Relaxed structures: R-3m LiPb(10-11) on P63/mmc Mg(0001)

11 cells of LiPb(10-11) on 16 of Mg(0001), with [3-2-1-4] along [7-5-20]; the film is strained by +1.7% and −1.4% in the plane and +0.0% along its normal. The learned potential PET-MAD placed the film on the substrate, for up to three pairs of terminations. DFT then relaxed up to 6 Å on each side of the interface, with the rest of the substrate held and the rest of the film rigid, and the same atoms of each slab alone.

The interface (44 Li, 80 Mg and 44 Pb atoms), relaxed in r2SCAN+rVV10:
168
Lattice="-3.1418 10.8834 0 -12.567 0 0 0 0 38.4" pbc="T T F"
Mg -10.996 0.907 6.714
Mg -7.854 0.907 6.714
Mg -4.712 0.907 6.714
Mg -1.571 0.907 6.714
Mg -12.567 3.628 6.714
Mg -9.425 3.628 6.714
Mg -6.283 3.628 6.714
Mg -3.142 3.628 6.714
Mg -14.138 6.349 6.714
Mg -10.996 6.349 6.714
Mg -7.854 6.349 6.714
Mg -4.713 6.349 6.714
Mg -12.567 9.07 6.714
Mg -9.425 9.07 6.714
Mg -6.283 9.07 6.714
Mg -3.142 9.07 6.714
Mg -12.566 1.813 9.33
Mg -9.424 1.813 9.33
Mg -6.282 1.813 9.33
Mg -3.14 1.813 9.33
Mg -10.995 4.534 9.33
Mg -7.853 4.534 9.33
Mg -4.711 4.534 9.33
Mg -1.57 4.534 9.33
Mg -12.566 7.255 9.33
Mg -9.424 7.255 9.33
Mg -6.282 7.255 9.33
Mg -3.14 7.255 9.33
Mg -14.137 9.975 9.33
Mg -10.995 9.975 9.33
Mg -7.853 9.975 9.33
Mg -4.711 9.975 9.33
Mg -10.996 0.907 11.927
Mg -7.854 0.907 11.927
Mg -4.713 0.907 11.927
Mg -1.571 0.907 11.927
Mg -12.567 3.628 11.927
Mg -9.425 3.628 11.927
Mg -6.283 3.628 11.927
Mg -3.142 3.628 11.927
Mg -14.138 6.349 11.927
Mg -10.996 6.349 11.927
Mg -7.854 6.349 11.927
Mg -4.713 6.349 11.927
Mg -12.567 9.069 11.927
Mg -9.425 9.069 11.927
Mg -6.284 9.069 11.927
Mg -3.142 9.069 11.927
Mg -1.558 4.537 14.44
Mg -3.147 7.26 14.438
Mg -4.73 9.98 14.438
Mg -12.552 1.813 14.451
Mg -9.399 1.809 14.48
Mg -3.166 1.817 14.456
Mg -10.971 4.524 14.462
Mg -4.74 4.545 14.489
Mg -12.555 7.246 14.455
Mg -9.396 7.267 14.543
Mg -6.311 7.276 14.516
Mg -14.131 9.972 14.459
Mg -10.97 9.975 14.503
Mg -7.872 10.009 14.534
Mg -6.277 1.854 14.562
Mg -7.828 4.565 14.581
Mg -1.571 0.989 16.931
Mg -3.117 3.699 16.92
Mg -10.969 0.831 17.022
Mg -12.546 3.595 17.014
Mg -9.463 3.562 17.026
Mg -11.037 6.261 16.977
Mg -14.148 6.369 16.994
Mg -4.685 6.404 16.977
Mg -12.575 8.976 16.985
Mg -6.245 9.112 17.048
Mg -3.164 9.135 16.969
Mg -7.882 0.877 17.079
Mg -4.66 0.927 17.2
Mg -9.452 9.081 17.221
Mg -6.236 3.642 17.419
Mg -7.863 6.381 17.421
Pb -11.262 2.233 19.636
Pb -13.227 5.065 19.611
Pb -2.645 7.876 19.608
Pb -4.621 10.751 19.626
Pb -6.407 1.133 19.719
Pb -3.516 2.901 19.693
Pb -8.401 4.136 19.746
Pb -10.394 7.161 19.699
Pb -7.558 9.022 19.727
Pb -12.432 10.203 19.651
Pb -5.555 5.988 19.754
Li -1.101 2.546 21.529
Li -3.094 5.501 21.542
Li -12.825 7.566 21.54
Li -14.822 10.501 21.543
Li -3.954 0.567 21.578
Li -8.827 1.638 21.593
Li -5.962 3.557 21.574
Li -10.83 4.612 21.579
Li -7.97 6.561 21.584
Li -5.098 8.476 21.582
Li -9.973 9.546 21.575
Pb -1.528 0.108 23.339
Pb -11.259 2.094 23.344
Pb -3.529 3.068 23.337
Pb -13.251 5.058 23.338
Pb -10.401 7.059 23.348
Pb -2.671 8.022 23.338
Pb -12.402 10.014 23.343
Pb -6.387 1.101 23.361
Pb -8.391 4.085 23.361
Pb -5.529 6.029 23.35
Pb -7.535 9.008 23.359
Li -3.964 0.608 25.137
Li -8.82 1.597 25.137
Li -1.108 2.587 25.137
Li -5.964 3.576 25.137
Li -10.819 4.565 25.137
Li -3.107 5.555 25.137
Li -7.963 6.544 25.137
Li -12.818 7.534 25.137
Li -5.107 8.523 25.137
Li -9.962 9.512 25.137
Li -14.818 10.502 25.137
Pb -1.538 0.106 26.896
Pb -6.393 1.096 26.896
Pb -11.249 2.085 26.896
Pb -3.537 3.075 26.896
Pb -8.392 4.064 26.896
Pb -13.248 5.053 26.896
Pb -5.536 6.043 26.896
Pb -10.392 7.032 26.896
Pb -2.68 8.021 26.896
Pb -7.536 9.011 26.896
Pb -12.391 10 26.896
Li -3.961 0.603 28.617
Li -8.817 1.593 28.617
Li -1.105 2.582 28.617
Li -5.961 3.571 28.617
Li -10.816 4.561 28.617
Li -3.105 5.55 28.617
Li -7.96 6.54 28.617
Li -12.816 7.529 28.617
Li -5.104 8.518 28.617
Li -9.959 9.508 28.617
Li -14.815 10.497 28.617
Pb -1.538 0.108 30.355
Pb -6.394 1.097 30.355
Pb -11.249 2.086 30.355
Pb -3.538 3.076 30.355
Pb -8.393 4.065 30.355
Pb -13.248 5.055 30.355
Pb -5.537 6.044 30.355
Pb -10.392 7.033 30.355
Pb -2.681 8.023 30.355
Pb -7.536 9.012 30.355
Pb -12.392 10.002 30.355
Li -3.966 0.601 31.829
Li -8.822 1.59 31.829
Li -1.11 2.58 31.829
Li -5.965 3.569 31.829
Li -10.821 4.558 31.829
Li -3.109 5.548 31.829
Li -7.965 6.537 31.829
Li -12.82 7.527 31.829
Li -5.109 8.516 31.829
Li -9.964 9.505 31.829
Li -14.82 10.495 31.829

The strained slab of R-3m LiPb(10-11) alone (44 Li and 44 Pb atoms), relaxed in r2SCAN+rVV10:
88
Lattice="-3.1418 10.8834 0 -12.567 0 0 0 0 25.6" pbc="T T F"
Pb -1.6 0.325 6.736
Pb -6.409 1.153 6.742
Pb -11.165 1.906 6.734
Pb -3.496 2.937 6.747
Pb -8.391 4.116 6.738
Pb -13.291 5.253 6.746
Pb -5.607 6.237 6.733
Pb -10.309 6.897 6.734
Pb -2.62 7.847 6.745
Pb -7.519 8.945 6.742
Pb -12.411 10.16 6.744
Li -9.97 9.495 8.447
Li -4.006 0.554 8.541
Li -1.028 2.693 8.488
Li -5.932 3.643 8.456
Li -10.858 4.489 8.469
Li -3.176 5.477 8.506
Li -12.741 7.629 8.507
Li -5.045 8.626 8.473
Li -14.88 10.418 8.48
Li -8.787 1.657 8.565
Li -7.96 6.538 8.582
Pb -1.532 0.151 10.181
Pb -6.385 1.117 10.177
Pb -11.241 2.077 10.186
Pb -3.527 3.066 10.184
Pb -8.383 4.085 10.201
Pb -13.242 5.099 10.179
Pb -5.526 6.081 10.185
Pb -10.384 7.034 10.18
Pb -2.666 8.012 10.179
Pb -7.528 9.014 10.196
Pb -12.382 10.036 10.188
Li -3.955 0.617 12.007
Li -8.81 1.607 12.007
Li -1.098 2.596 12.007
Li -5.954 3.586 12.007
Li -10.809 4.575 12.007
Li -3.098 5.564 12.007
Li -7.953 6.554 12.007
Li -12.809 7.543 12.007
Li -5.097 8.533 12.007
Li -9.952 9.522 12.007
Li -14.808 10.511 12.007
Pb -1.528 0.116 13.767
Pb -6.383 1.105 13.767
Pb -11.239 2.095 13.767
Pb -3.527 3.084 13.767
Pb -8.383 4.074 13.767
Pb -13.238 5.063 13.767
Pb -5.527 6.052 13.767
Pb -10.382 7.042 13.767
Pb -2.671 8.031 13.767
Pb -7.526 9.021 13.767
Pb -12.381 10.01 13.767
Li -3.952 0.613 15.488
Li -8.807 1.602 15.488
Li -1.096 2.592 15.488
Li -5.951 3.581 15.488
Li -10.806 4.57 15.488
Li -3.095 5.56 15.488
Li -7.95 6.549 15.488
Li -12.806 7.539 15.488
Li -5.094 8.528 15.488
Li -9.95 9.517 15.488
Li -14.805 10.507 15.488
Pb -1.529 0.117 17.226
Pb -6.384 1.107 17.226
Pb -11.239 2.096 17.226
Pb -3.528 3.085 17.226
Pb -8.383 4.075 17.226
Pb -13.239 5.064 17.226
Pb -5.527 6.054 17.226
Pb -10.383 7.043 17.226
Pb -2.671 8.032 17.226
Pb -7.526 9.022 17.226
Pb -12.382 10.011 17.226
Li -3.957 0.61 18.699
Li -8.812 1.6 18.699
Li -1.1 2.589 18.699
Li -5.956 3.579 18.699
Li -10.811 4.568 18.699
Li -3.1 5.557 18.699
Li -7.955 6.547 18.699
Li -12.811 7.536 18.699
Li -5.099 8.525 18.699
Li -9.954 9.515 18.699
Li -14.81 10.504 18.699

The interface (44 Li, 80 Mg and 44 Pb atoms), relaxed in r2SCAN+rVV10:
168
Lattice="-3.1418 10.8834 0 -12.567 0 0 0 0 38.4" pbc="T T F"
Mg -10.996 0.907 6.819
Mg -7.854 0.907 6.819
Mg -4.712 0.907 6.819
Mg -1.571 0.907 6.819
Mg -12.567 3.628 6.819
Mg -9.425 3.628 6.819
Mg -6.283 3.628 6.819
Mg -3.142 3.628 6.819
Mg -14.138 6.349 6.819
Mg -10.996 6.349 6.819
Mg -7.854 6.349 6.819
Mg -4.713 6.349 6.819
Mg -12.567 9.07 6.819
Mg -9.425 9.07 6.819
Mg -6.283 9.07 6.819
Mg -3.142 9.07 6.819
Mg -12.566 1.813 9.435
Mg -9.424 1.813 9.435
Mg -6.282 1.813 9.435
Mg -3.14 1.813 9.435
Mg -10.995 4.534 9.435
Mg -7.853 4.534 9.435
Mg -4.711 4.534 9.435
Mg -1.57 4.534 9.435
Mg -12.566 7.255 9.435
Mg -9.424 7.255 9.435
Mg -6.282 7.255 9.435
Mg -3.14 7.255 9.435
Mg -14.137 9.975 9.435
Mg -10.995 9.975 9.435
Mg -7.853 9.975 9.435
Mg -4.711 9.975 9.435
Mg -10.996 0.907 12.032
Mg -7.854 0.907 12.032
Mg -4.713 0.907 12.032
Mg -1.571 0.907 12.032
Mg -12.567 3.628 12.032
Mg -9.425 3.628 12.032
Mg -6.283 3.628 12.032
Mg -3.142 3.628 12.032
Mg -14.138 6.349 12.032
Mg -10.996 6.349 12.032
Mg -7.854 6.349 12.032
Mg -4.713 6.349 12.032
Mg -12.567 9.069 12.032
Mg -9.425 9.069 12.032
Mg -6.284 9.069 12.032
Mg -3.142 9.069 12.032
Mg -12.557 7.248 14.55
Mg -10.992 9.961 14.549
Mg -12.581 1.808 14.562
Mg -9.427 1.801 14.552
Mg -6.273 1.819 14.625
Mg -10.991 4.524 14.553
Mg -7.842 4.531 14.59
Mg -1.591 4.529 14.569
Mg -9.412 7.243 14.565
Mg -3.166 7.26 14.592
Mg -14.14 9.971 14.559
Mg -4.737 9.988 14.624
Mg -3.165 1.835 14.659
Mg -4.716 4.564 14.681
Mg -6.274 7.281 14.691
Mg -7.841 9.995 14.666
Mg -14.107 6.415 17.047
Mg -7.879 0.807 17.087
Mg -11.008 0.957 17.11
Mg -9.412 3.538 17.114
Mg -12.558 3.704 17.071
Mg -10.981 6.298 17.132
Mg -9.47 8.996 17.103
Mg -12.571 9.067 17.122
Mg -3.101 9.112 17.113
Mg -1.514 0.922 17.197
Mg -7.903 6.322 17.181
Mg -6.335 3.652 17.272
Mg -3.055 3.623 17.352
Mg -4.775 0.952 17.463
Mg -4.635 6.346 17.538
Mg -6.287 9.098 17.57
Li -7.53 1.945 19.704
Li -12.503 2.521 19.686
Li -9.589 4.881 19.69
Li -1.981 5.534 19.722
Li -11.58 7.741 19.697
Li -13.613 10.53 19.688
Li -2.81 0.747 19.809
Li -4.753 3.728 19.807
Li -6.684 6.767 19.811
Li -4.007 8.595 19.799
Li -8.656 9.753 19.766
Pb -10.03 2.251 21.23
Pb -12.049 5.184 21.243
Pb -0.314 0.202 21.337
Pb -7.203 4.284 21.344
Pb -9.177 7.239 21.328
Pb -14.041 8.116 21.284
Pb -11.167 10.219 21.269
Pb -5.205 1.27 21.357
Pb -2.3 3.194 21.35
Pb -4.307 6.173 21.361
Pb -6.335 9.188 21.384
Li -2.749 0.765 23.113
Li -7.637 1.767 23.087
Li -12.43 2.727 23.078
Li -4.755 3.725 23.108
Li -9.642 4.717 23.076
Li -1.87 5.695 23.094
Li -6.75 6.704 23.114
Li -11.617 7.69 23.069
Li -3.882 8.659 23.104
Li -8.776 9.675 23.107
Li -13.587 10.647 23.072
Pb -0.325 0.264 24.829
Pb -5.181 1.254 24.829
Pb -10.036 2.243 24.829
Pb -2.325 3.232 24.829
Pb -7.18 4.222 24.829
Pb -12.036 5.211 24.829
Pb -4.324 6.201 24.829
Pb -9.179 7.19 24.829
Pb -14.035 8.18 24.829
Pb -6.323 9.169 24.829
Pb -11.179 10.158 24.829
Li -2.754 0.752 26.589
Li -7.61 1.742 26.589
Li -12.465 2.731 26.589
Li -4.753 3.721 26.589
Li -9.609 4.71 26.589
Li -1.897 5.699 26.589
Li -6.753 6.689 26.589
Li -11.608 7.678 26.589
Li -3.897 8.668 26.589
Li -8.752 9.657 26.589
Li -13.607 10.646 26.589
Pb -0.328 0.257 28.332
Pb -5.184 1.246 28.332
Pb -10.039 2.236 28.332
Pb -2.328 3.225 28.332
Pb -7.183 4.214 28.332
Pb -12.038 5.204 28.332
Pb -4.327 6.193 28.332
Pb -9.182 7.183 28.332
Pb -14.038 8.172 28.332
Pb -6.326 9.161 28.332
Pb -11.182 10.151 28.332
Li -2.758 0.752 29.936
Li -7.613 1.742 29.936
Li -12.469 2.731 29.936
Li -4.757 3.72 29.936
Li -9.613 4.71 29.936
Li -1.901 5.699 29.936
Li -6.756 6.689 29.936
Li -11.612 7.678 29.936
Li -3.9 8.667 29.936
Li -8.756 9.657 29.936
Li -13.611 10.646 29.936
Pb -0.337 0.258 31.676
Pb -5.192 1.248 31.676
Pb -10.048 2.237 31.676
Pb -2.336 3.227 31.676
Pb -7.192 4.216 31.676
Pb -12.047 5.205 31.676
Pb -4.335 6.195 31.676
Pb -9.191 7.184 31.676
Pb -14.046 8.174 31.676
Pb -6.335 9.163 31.676
Pb -11.19 10.152 31.676

The strained slab of R-3m LiPb(10-11) alone (44 Li and 44 Pb atoms), relaxed in r2SCAN+rVV10:
88
Lattice="-3.1418 10.8834 0 -12.567 0 0 0 0 25.6" pbc="T T F"
Li -2.759 0.762 6.664
Li -7.614 1.751 6.664
Li -12.469 2.74 6.664
Li -4.758 3.73 6.664
Li -9.613 4.719 6.664
Li -1.902 5.708 6.664
Li -6.757 6.698 6.664
Li -11.613 7.687 6.664
Li -3.901 8.677 6.664
Li -8.757 9.666 6.664
Li -13.612 10.656 6.664
Pb -0.331 0.266 8.212
Pb -5.186 1.256 8.212
Pb -10.042 2.245 8.212
Pb -2.33 3.235 8.212
Pb -7.186 4.224 8.212
Pb -12.041 5.213 8.212
Pb -4.329 6.203 8.212
Pb -9.185 7.192 8.212
Pb -14.04 8.181 8.212
Pb -6.329 9.171 8.212
Pb -11.184 10.16 8.212
Li -2.758 0.759 10.022
Li -7.613 1.748 10.022
Li -12.469 2.738 10.022
Li -4.757 3.727 10.022
Li -9.613 4.716 10.022
Li -1.901 5.706 10.022
Li -6.756 6.695 10.022
Li -11.612 7.684 10.022
Li -3.9 8.674 10.022
Li -8.756 9.663 10.022
Li -13.611 10.653 10.022
Pb -0.331 0.261 11.838
Pb -5.186 1.251 11.838
Pb -10.042 2.24 11.838
Pb -2.33 3.229 11.838
Pb -7.186 4.219 11.838
Pb -12.041 5.208 11.838
Pb -4.33 6.198 11.838
Pb -9.185 7.187 11.838
Pb -14.04 8.177 11.838
Pb -6.329 9.166 11.838
Pb -11.184 10.155 11.838
Li -2.76 0.749 13.598
Li -7.615 1.739 13.598
Li -12.471 2.728 13.598
Li -4.759 3.717 13.598
Li -9.614 4.707 13.598
Li -1.903 5.696 13.598
Li -6.758 6.686 13.598
Li -11.614 7.675 13.598
Li -3.902 8.665 13.598
Li -8.758 9.654 13.598
Li -13.613 10.643 13.598
Pb -0.334 0.254 15.34
Pb -5.189 1.243 15.34
Pb -10.045 2.233 15.34
Pb -2.333 3.222 15.34
Pb -7.189 4.211 15.34
Pb -12.044 5.201 15.34
Pb -4.332 6.19 15.34
Pb -9.188 7.18 15.34
Pb -14.043 8.169 15.34
Pb -6.332 9.158 15.34
Pb -11.187 10.148 15.34
Li -2.763 0.749 16.945
Li -7.619 1.739 16.945
Li -12.474 2.728 16.945
Li -4.763 3.717 16.945
Li -9.618 4.707 16.945
Li -1.907 5.696 16.945
Li -6.762 6.686 16.945
Li -11.617 7.675 16.945
Li -3.906 8.664 16.945
Li -8.761 9.654 16.945
Li -13.617 10.643 16.945
Pb -0.342 0.255 18.685
Pb -5.198 1.245 18.685
Pb -10.053 2.234 18.685
Pb -2.342 3.224 18.685
Pb -7.197 4.213 18.685
Pb -12.053 5.202 18.685
Pb -4.341 6.192 18.685
Pb -9.197 7.181 18.685
Pb -14.052 8.171 18.685
Pb -6.34 9.16 18.685
Pb -11.196 10.149 18.685
